Relaxed structures from a DFT study of gaseous SiCl(NH2)3; name: triaminochlorosilane

They can include metastable forms and fragments. An ion may have rearranged or come apart. Learned potentials proposed many of the starting structures.

The cation of SiCl(NH2)3 (1 Cl, 6 H, 3 N and 1 Si atoms, charge +1, doublet), relaxed in ωB97X-D3(BJ):
11
pbc="F F F"
Si -0.36 0.257 0.27
Cl -1.843 1.593 0.364
N 0.188 -0.592 1.596
H -0.333 -1.369 1.977
H 0.757 -0.153 2.306
N -0.696 -0.831 -1.048
H -1.275 -0.568 -1.839
H -0.156 -1.675 -1.211
N 0.976 1.003 -0.566
H 0.851 1.763 -1.227
H 1.893 0.571 -0.621

The anion of SiCl(NH2)3 (1 Cl, 6 H, 3 N and 1 Si atoms, charge -1, doublet), relaxed in ωB97X-D3(BJ):
11
pbc="F F F"
Si 0.209 -0.09 0.657
Cl -1.896 2.486 -1.506
N 1.301 -1.453 0.796
H 1.2 -2.046 1.605
H 1.412 -2.014 -0.042
N -1.357 -0.445 0.019
H -2.043 -0.837 0.645
H -1.761 0.343 -0.502
N 0.894 0.997 -0.474
H 1.8 1.4 -0.298
H 0.24 1.659 -0.9
